Relaxed surfaces of RhNi7As7SSe8 (P1)

Miller indices refer to the conventional cell with roughly a = 5.8 Å, b = 8.2 Å, c = 8.2 Å, alpha = 90.0°, beta = 90.0°, gamma = 90.0°. A slab's termination, or an adsorbate's site, needn't be the most stable one. Unless it was free, the lattice is the bulk crystal's, which may come from another functional.

A (100) slab (14 As, 14 Ni, 2 Rh, 2 S and 16 Se atoms), relaxed in r2SCAN with the first 24 atoms held:
48
Lattice="8.2871 0 0 0.0086 8.2735 0 0 0 24.5115" pbc="T T F"
As 6.204 5.146 10.046
As 3.093 6.156 10.041
As 2.105 1.051 10.052
As 7.18 2.076 10.053
Rh 8.293 8.256 10.709
Ni 4.146 4.121 10.768
Ni 8.256 4.085 10.76
Ni 4.112 8.234 10.759
Se 5.203 2.04 11.492
Se 2.068 3.024 11.497
Se 1.101 6.117 11.456
Se 6.159 7.13 11.467
Se 8.267 0.911 13.015
Se 7.301 4.086 13.018
Se 4.137 5.116 13.035
Se 3.146 8.23 13.016
Ni 2.066 2.041 13.726
Ni 6.176 2.023 13.723
Ni 2.001 6.168 13.755
Ni 6.252 6.21 13.754
As 4.125 3.095 14.443
S 8.273 7.271 14.367
As 5.138 8.242 14.445
As 1.002 4.086 14.45
Se 2.969 0.127 7.129
Se 7.129 4.223 7.107
Se 4.028 5.341 7.149
Se 8.162 1.193 7.153
Ni 1.939 2.113 7.978
Ni 6.158 2.172 7.971
Ni 1.961 6.333 7.992
Ni 6.146 6.275 7.991
As 5.033 0.081 8.449
As 4.054 3.226 8.412
As 0.899 4.186 8.442
S 8.206 7.365 8.389
As 2.007 1.101 16.009
As 7.07 2.119 16.022
As 6.104 5.224 16.063
As 2.964 6.197 16.056
Rh 8.159 8.242 16.431
Ni 4.056 0.046 16.511
Ni 4.004 4.118 16.523
Ni 8.2 4.174 16.513
Se 5.018 2.12 17.344
Se 1.925 3.148 17.342
Se 0.894 6.191 17.357
Se 6.016 7.262 17.386

A (01-1) slab (14 As, 14 Ni, 2 Rh, 2 S and 16 Se atoms), relaxed in r2SCAN with the first 24 atoms held:
48
Lattice="5.8451 0 0 -0.0072 11.704 0 0 0 24.5629" pbc="T T F"
Se 2.277 0.659 10.147
As 5.159 2.251 10.1
Se 2.293 6.553 10.093
As 5.144 8.025 10.103
Ni 2.985 2.925 10.836
Ni 0.029 5.842 10.795
Rh 5.811 11.693 10.798
Ni 3.014 8.808 10.856
Se 0.756 3.624 11.519
As 3.707 5.134 11.526
Se 0.716 9.407 11.535
S 3.626 11.014 11.499
As 3.714 2.214 13.028
Se 0.763 6.536 13.039
As 3.716 8.043 13.032
Se 0.737 0.704 13.1
Ni 2.995 5.845 13.729
Ni 3.019 11.693 13.679
Ni 0.029 2.931 13.768
Ni 0.027 8.771 13.773
Se 2.288 3.613 14.448
As 5.168 5.116 14.412
Se 2.286 9.449 14.442
As 5.159 10.973 14.476
Se 0.945 0.734 7.129
Se 0.923 6.587 7.125
As 3.966 2.068 7.204
As 3.948 7.944 7.192
Ni 3.083 0.063 8.01
Ni 0.158 2.861 8.018
Ni 3.098 5.909 7.994
Ni 0.136 8.714 8.016
Se 2.4 3.606 8.379
As 5.289 5.167 8.441
Se 2.387 9.47 8.365
As 5.267 11.009 8.432
As 5.271 2.2 16.121
As 5.27 8.121 16.089
Se 2.415 0.714 16.245
Se 2.381 6.511 16.186
Ni 3.09 3.01 16.611
Rh 0.055 5.763 16.595
Ni 3.085 8.841 16.573
Ni 0.148 11.636 16.557
S 3.81 5.02 17.297
Se 0.932 9.491 17.435
As 3.963 10.868 17.374
Se 0.889 3.555 17.487

A (011) slab (14 As, 14 Ni, 2 Rh, 2 S and 16 Se atoms), relaxed in r2SCAN with the first 24 atoms held:
48
Lattice="5.8451 0 0 0.0322 11.7161 0 0 0 24.557" pbc="T T F"
Se 0.737 2.318 10.093
Se 2.313 5.168 10.09
Se 0.783 8.114 10.112
Se 2.309 11.081 10.132
Rh 5.818 0.015 10.803
Ni 3.026 2.896 10.808
Ni 0.049 5.87 10.802
Ni 3.015 8.804 10.805
S 3.633 0.714 11.484
As 5.166 3.691 11.53
As 3.726 6.599 11.512
As 5.188 9.485 11.535
Se 0.776 6.59 13.022
Se 2.308 9.519 13.037
Se 0.723 0.748 13.091
Se 2.293 3.655 13.054
Ni 3.021 0.068 13.689
Ni 0.034 2.985 13.73
Ni 3.005 5.906 13.72
Ni 0.049 8.838 13.718
As 5.179 5.168 14.393
As 3.734 8.097 14.435
As 3.723 2.243 14.457
As 5.183 11.03 14.47
Se 0.791 0.936 7.121
Se 2.26 3.854 7.111
Se 0.8 6.782 7.141
Se 2.25 9.722 7.178
Ni 2.9 0.158 7.995
Ni 0.109 3.079 7.958
Ni 2.938 6.01 7.976
Ni 0.119 8.933 7.985
As 3.697 2.36 8.383
As 5.198 5.294 8.416
As 3.714 8.221 8.428
As 5.199 11.157 8.412
Se 0.733 8.273 16.125
Se 0.729 2.329 16.182
Se 2.277 5.284 16.178
Se 2.321 11.101 16.248
Ni 5.81 0.085 16.575
Ni 3.026 3.011 16.56
Rh 5.767 5.954 16.587
Ni 3.05 8.852 16.567
S 3.673 6.78 17.278
As 3.786 0.959 17.385
As 5.07 3.809 17.434
As 5.088 9.747 17.39
